Relaxed crystal structures

Y4O3N2 (Cmcm), relaxed in r2SCAN:
{"group": "Cmcm", "cell": {"a": 3.328, "b": 11.237, "c": 13.718}, "sites": [["Y", "4a", 0, 0, 0], ["Y", "8f", 0, 0.2636, 0.1095], ["Y", "4c", 0, 0.5222, 0.25], ["O", "4c", 0, 0.1565, 0.25], ["N", "8f", 0, 0.3605, 0.5496], ["O", "8f", 0, 0.0902, 0.6511]]}

Si9O2N6 (P21), relaxed in r2SCAN:
{"group": "P2_1", "cell": {"a": 5.372, "b": 4.876, "c": 17.308, "beta": 90.12}, "sites": [["Si", "2a", 0.7505, 0.491, 0.0014], ["Si", "2a", 0.0822, 0.3304, 0.0769], ["Si", "2a", 0.4211, 0.6536, 0.0777], ["Si", "2a", 0.9095, 0.2837, 0.2018], ["Si", "2a", 0.5804, 0.7794, 0.2016], ["N", "2a", 0.8659, 0.6303, 0.224], ["N", "2a", 0.6206, 0.1299, 0.2198], ["N", "2a", 0.1205, 0.1257, 0.2637], ["N", "2a", 0.3697, 0.6274, 0.2649], ["Si", "2a", 0.0866, 0.7813, 0.2829], ["Si", "2a", 0.4045, 0.2809, 0.2816], ["O", "2a", 0.4819, 0.2202, 0.3709], ["O", "2a", 0.0131, 0.7218, 0.3723], ["Si", "2a", 0.4062, 0.2749, 0.4609], ["Si", "2a", 0.0934, 0.7753, 0.4616], ["N", "2a", 0.3751, 0.6196, 0.4808], ["N", "2a", 0.1249, 0.1203, 0.4803]]}

Si5O2N2 (P21), relaxed in r2SCAN:
{"group": "P2_1", "cell": {"a": 5.486, "b": 4.903, "c": 10.072, "beta": 89.81}, "sites": [["Si", "2a", 0.7513, 0.495, 0.0165], ["Si", "2a", 0.0938, 0.3285, 0.1288], ["Si", "2a", 0.4057, 0.6612, 0.1266], ["O", "2a", 0.0369, 0.223, 0.2819], ["O", "2a", 0.4675, 0.7661, 0.2779], ["Si", "2a", 0.0989, 0.2862, 0.4371], ["Si", "2a", 0.4016, 0.7918, 0.4343], ["N", "2a", 0.3735, 0.1324, 0.475], ["N", "2a", 0.1262, 0.632, 0.4685]]}

Si7O4N2 (P21), relaxed in r2SCAN:
{"group": "P2_1", "cell": {"a": 5.506, "b": 4.973, "c": 13.75, "beta": 89.17}, "sites": [["Si", "2a", 0.7482, 0.5, 0.0054], ["Si", "2a", 0.0863, 0.3369, 0.094], ["Si", "2a", 0.402, 0.6593, 0.0941], ["Si", "2a", 0.5851, 0.6988, 0.245], ["Si", "2a", 0.916, 0.2046, 0.2435], ["O", "2a", 0.8259, 0.8919, 0.2394], ["O", "2a", 0.6749, 0.3898, 0.262], ["O", "2a", 0.4228, 0.7814, 0.3392], ["O", "2a", 0.0887, 0.2516, 0.3363], ["Si", "2a", 0.3944, 0.7393, 0.4561], ["Si", "2a", 0.1083, 0.2357, 0.454], ["N", "2a", 0.372, 0.4013, 0.4854], ["N", "2a", 0.1286, 0.9018, 0.4892]]}

Si17O6N14 (P21), relaxed in r2SCAN:
{"group": "P2_1", "cell": {"a": 5.435, "b": 4.862, "c": 35.072, "beta": 90.05}, "sites": [["Si", "2a", 0.7508, 0.491, 0.0007], ["Si", "2a", 0.0809, 0.3315, 0.0379], ["Si", "2a", 0.4219, 0.6525, 0.0382], ["Si", "2a", 0.9069, 0.2832, 0.0995], ["Si", "2a", 0.5805, 0.7785, 0.0993], ["N", "2a", 0.8633, 0.63, 0.1108], ["N", "2a", 0.62, 0.1299, 0.1084], ["N", "2a", 0.1196, 0.1252, 0.1294], ["N", "2a", 0.3672, 0.6269, 0.1299], ["Si", "2a", 0.0867, 0.7804, 0.1391], ["Si", "2a", 0.4011, 0.2798, 0.1383], ["O", "2a", 0.474, 0.218, 0.1825], ["O", "2a", 0.0194, 0.7208, 0.1835], ["Si", "2a", 0.4046, 0.2719, 0.2271], ["Si", "2a", 0.0966, 0.7724, 0.2277], ["N", "2a", 0.3757, 0.6171, 0.2372], ["N", "2a", 0.1269, 0.1175, 0.2376], ["N", "2a", 0.6265, 0.1166, 0.2547], ["N", "2a", 0.8761, 0.617, 0.2555], ["Si", "2a", 0.5975, 0.772, 0.265], ["Si", "2a", 0.904, 0.2717, 0.2651], ["O", "2a", 0.5295, 0.719, 0.3096], ["O", "2a", 0.9684, 0.2159, 0.3097], ["Si", "2a", 0.902, 0.2703, 0.3543], ["Si", "2a", 0.5964, 0.7707, 0.3542], ["N", "2a", 0.8741, 0.6152, 0.3644], ["N", "2a", 0.6244, 0.1152, 0.3645], ["N", "2a", 0.1245, 0.1152, 0.3818], ["N", "2a", 0.3742, 0.6151, 0.3817], ["Si", "2a", 0.0967, 0.7704, 0.3919], ["Si", "2a", 0.4021, 0.2705, 0.3919], ["O", "2a", 0.4678, 0.2176, 0.4366], ["O", "2a", 0.0315, 0.7173, 0.4365], ["Si", "2a", 0.4025, 0.2704, 0.4812], ["Si", "2a", 0.0973, 0.7704, 0.4812], ["N", "2a", 0.3748, 0.6151, 0.4914], ["N", "2a", 0.125, 0.115, 0.4914]]}

Si9O4N7 (P21), relaxed in r2SCAN:
{"group": "P2_1", "cell": {"a": 5.244, "b": 4.869, "c": 39.45, "beta": 92.57}, "sites": [["Si", "2a", 0.2385, 0.955, 0.0012], ["Si", "2a", 0.9197, 0.7931, 0.0358], ["Si", "2a", 0.5936, 0.1185, 0.032], ["Si", "2a", 0.151, 0.7841, 0.0888], ["Si", "2a", 0.4738, 0.2905, 0.0837], ["N", "2a", 0.201, 0.1301, 0.0976], ["O", "2a", 0.4194, 0.6236, 0.0811], ["Si", "2a", -0.0051, 0.2872, 0.125], ["N", "2a", 0.054, 0.6354, 0.1261], ["O", "2a", 0.7018, 0.2346, 0.112], ["Si", "2a", 0.1009, 0.788, 0.1655], ["N", "2a", 0.0328, 0.1334, 0.1642], ["O", "2a", 0.3944, 0.7327, 0.179], ["Si", "2a", 0.6262, 0.7871, 0.2071], ["Si", "2a", 0.9465, 0.2882, 0.2013], ["N", "2a", 0.6736, 0.1321, 0.2151], ["N", "2a", 0.8983, 0.6326, 0.1931], ["Si", "2a", 0.4716, 0.2875, 0.2429], ["N", "2a", 0.5475, 0.6316, 0.2446], ["O", "2a", 0.1767, 0.2382, 0.2297], ["Si", "2a", 0.5875, 0.7873, 0.2838], ["N", "2a", 0.5127, 0.1314, 0.2819], ["O", "2a", 0.8807, 0.7366, 0.2975], ["Si", "2a", 0.1133, 0.7872, 0.3255], ["Si", "2a", 0.4325, 0.2873, 0.3194], ["N", "2a", 0.1616, 0.1315, 0.3336], ["N", "2a", 0.3841, 0.6316, 0.3113], ["Si", "2a", 0.9582, 0.2872, 0.3611], ["N", "2a", 0.0338, 0.6312, 0.363], ["O", "2a", 0.6649, 0.237, 0.3474], ["Si", "2a", 0.0723, 0.7872, 0.4021], ["N", "2a", -0.0031, 0.1312, 0.4003], ["O", "2a", 0.3655, 0.737, 0.416], ["Si", "2a", 0.5981, 0.7872, 0.4439], ["Si", "2a", 0.9172, 0.2872, 0.4377], ["N", "2a", 0.6465, 0.1315, 0.452], ["N", "2a", 0.8688, 0.6315, 0.4296], ["Si", "2a", 0.443, 0.2872, 0.4795], ["N", "2a", 0.5186, 0.6312, 0.4814], ["O", "2a", 0.1498, 0.2371, 0.4657]]}

Si7O4N6 (Cmc21), relaxed in r2SCAN:
{"group": "Cmc2_1", "cell": {"a": 31.954, "b": 5.473, "c": 4.804}, "sites": [["Si", "4a", 0, 0.3968, 0.25], ["O", "8b", 0.0408, 0.2153, 0.2443], ["Si", "8b", 0.0896, 0.153, 0.2995], ["N", "8b", 0.1007, 0.1256, 0.648], ["N", "8b", 0.1205, 0.3746, 0.1473], ["Si", "8b", 0.1316, 0.347, 0.7994], ["O", "8b", 0.1804, 0.281, 0.7412], ["Si", "8b", 0.2292, 0.3472, 0.7978], ["N", "8b", 0.2404, 0.375, 0.1454]]}

Si15O8N14 (Cmc21), relaxed in r2SCAN:
{"group": "Cmc2_1", "cell": {"a": 67.472, "b": 5.485, "c": 4.831}, "sites": [["Si", "4a", 0, 0.3962, 0.25], ["O", "8b", 0.0193, 0.2144, 0.2446], ["Si", "8b", 0.0425, 0.1525, 0.2971], ["N", "8b", 0.0478, 0.1249, 0.6443], ["N", "8b", 0.0568, 0.3752, 0.1434], ["Si", "8b", 0.0621, 0.3477, 0.7969], ["O", "8b", 0.0853, 0.2836, 0.7408], ["Si", "8b", 0.1085, 0.3481, 0.7948], ["N", "8b", 0.1138, 0.3755, 0.141], ["N", "8b", 0.1226, 0.1246, 0.6408], ["Si", "8b", 0.128, 0.1517, 0.2948], ["O", "8b", 0.1512, 0.2148, 0.2403], ["Si", "8b", 0.1744, 0.1516, 0.2944], ["N", "8b", 0.1797, 0.1246, 0.6404], ["N", "8b", 0.1885, 0.3754, 0.1404], ["Si", "8b", 0.1938, 0.3484, 0.7944], ["O", "8b", 0.2171, 0.2855, 0.7402], ["Si", "8b", 0.2403, 0.3484, 0.7943], ["N", "8b", 0.2456, 0.3754, 0.1403]]}

Si15O8N14 (Cc), relaxed in r2SCAN:
{"group": "Cc", "cell": {"a": 66.073, "b": 5.502, "c": 4.858, "beta": 89.6}, "sites": [["Si", "4a", 0.9937, 0.3314, 0.2], ["O", "4a", 0.9941, 0.416, 0.8782], ["O", "4a", 0.014, 0.1804, 0.2655], ["Si", "4a", 0.0382, 0.147, 0.3049], ["N", "4a", 0.0442, 0.124, 0.6469], ["N", "4a", 0.0518, 0.3767, 0.1471], ["Si", "4a", 0.0578, 0.3506, 0.8032], ["O", "4a", 0.0817, 0.2939, 0.755], ["Si", "4a", 0.1055, 0.3502, 0.804], ["N", "4a", 0.1112, 0.3757, 0.1478], ["N", "4a", 0.1195, 0.1241, 0.6473], ["Si", "4a", 0.1251, 0.1502, 0.3023], ["O", "4a", 0.1489, 0.2099, 0.2495], ["Si", "4a", 0.1727, 0.1504, 0.2988], ["N", "4a", 0.1783, 0.1241, 0.6429], ["N", "4a", 0.1868, 0.3759, 0.1422], ["Si", "4a", 0.1924, 0.3495, 0.797], ["O", "4a", 0.2161, 0.2892, 0.7436], ["Si", "4a", 0.2399, 0.3495, 0.7929], ["N", "4a", 0.2455, 0.3759, 0.137], ["Si", "4a", 0.9617, 0.1542, 0.2766], ["N", "4a", 0.9559, 0.1228, 0.6241], ["N", "4a", 0.9466, 0.3765, 0.1232], ["Si", "4a", 0.9413, 0.3472, 0.7783], ["O", "4a", 0.9177, 0.2843, 0.7254], ["Si", "4a", 0.8939, 0.3487, 0.7794], ["N", "4a", 0.8884, 0.3761, 0.1249], ["N", "4a", 0.8798, 0.1241, 0.6255], ["Si", "4a", 0.8743, 0.1509, 0.2811], ["O", "4a", 0.8505, 0.2118, 0.2311], ["Si", "4a", 0.8268, 0.1507, 0.2849], ["N", "4a", 0.8212, 0.124, 0.6302], ["N", "4a", 0.8127, 0.3759, 0.131], ["Si", "4a", 0.8071, 0.3494, 0.7868], ["O", "4a", 0.7833, 0.289, 0.7374], ["Si", "4a", 0.7596, 0.3495, 0.791], ["N", "4a", 0.754, 0.3759, 0.1362]]}

Si15O8N14 (Pc), relaxed in r2SCAN:
{"group": "Pc", "cell": {"a": 33.009, "b": 5.473, "c": 4.857, "beta": 93.53}, "sites": [["Si", "2a", 0, 0.3413, 0.19], ["O", "2a", 0.0003, 0.4069, 0.8658], ["O", "2a", 0.0396, 0.1849, 0.282], ["Si", "2a", 0.088, 0.1481, 0.3448], ["N", "2a", 0.0999, 0.1244, 0.6926], ["N", "2a", 0.1158, 0.3763, 0.2003], ["Si", "2a", 0.1276, 0.3493, 0.8616], ["O", "2a", 0.1754, 0.2885, 0.8345], ["Si", "2a", 0.2231, 0.3485, 0.9084], ["N", "2a", 0.2339, 0.3754, 0.2579], ["N", "2a", 0.2519, 0.124, 0.7662], ["Si", "2a", 0.2628, 0.1528, 0.4255], ["O", "2a", 0.3102, 0.2239, 0.3939], ["Si", "2a", 0.3574, 0.1578, 0.4735], ["N", "2a", 0.3674, 0.1211, 0.8227], ["N", "2a", 0.388, 0.381, 0.3375], ["Si", "2a", 0.399, 0.335, 0.9938], ["Si", "2a", 0.4657, 0.1651, 0.9745], ["N", "2a", 0.4766, 0.119, 0.6307], ["N", "2a", 0.4973, 0.379, 0.1455], ["Si", "2a", 0.5072, 0.3421, 0.4947], ["O", "2a", 0.5545, 0.2754, 0.5744], ["Si", "2a", 0.6018, 0.3469, 0.5422], ["N", "2a", 0.6126, 0.3761, 0.2013], ["N", "2a", 0.6308, 0.1244, 0.7095], ["Si", "2a", 0.6416, 0.1521, 0.0592], ["O", "2a", 0.6891, 0.2154, 0.1332], ["Si", "2a", 0.7367, 0.1515, 0.1015], ["N", "2a", 0.7478, 0.1244, 0.7613], ["N", "2a", 0.7653, 0.3754, 0.269], ["Si", "2a", 0.7764, 0.349, 0.6183], ["O", "2a", 0.8241, 0.2891, 0.6908], ["Si", "2a", 0.8719, 0.3494, 0.6624], ["N", "2a", 0.8836, 0.376, 0.3235], ["N", "2a", 0.8998, 0.1245, 0.831], ["Si", "2a", 0.9116, 0.1484, 0.1791], ["O", "2a", 0.9598, 0.1892, 0.2486]]}
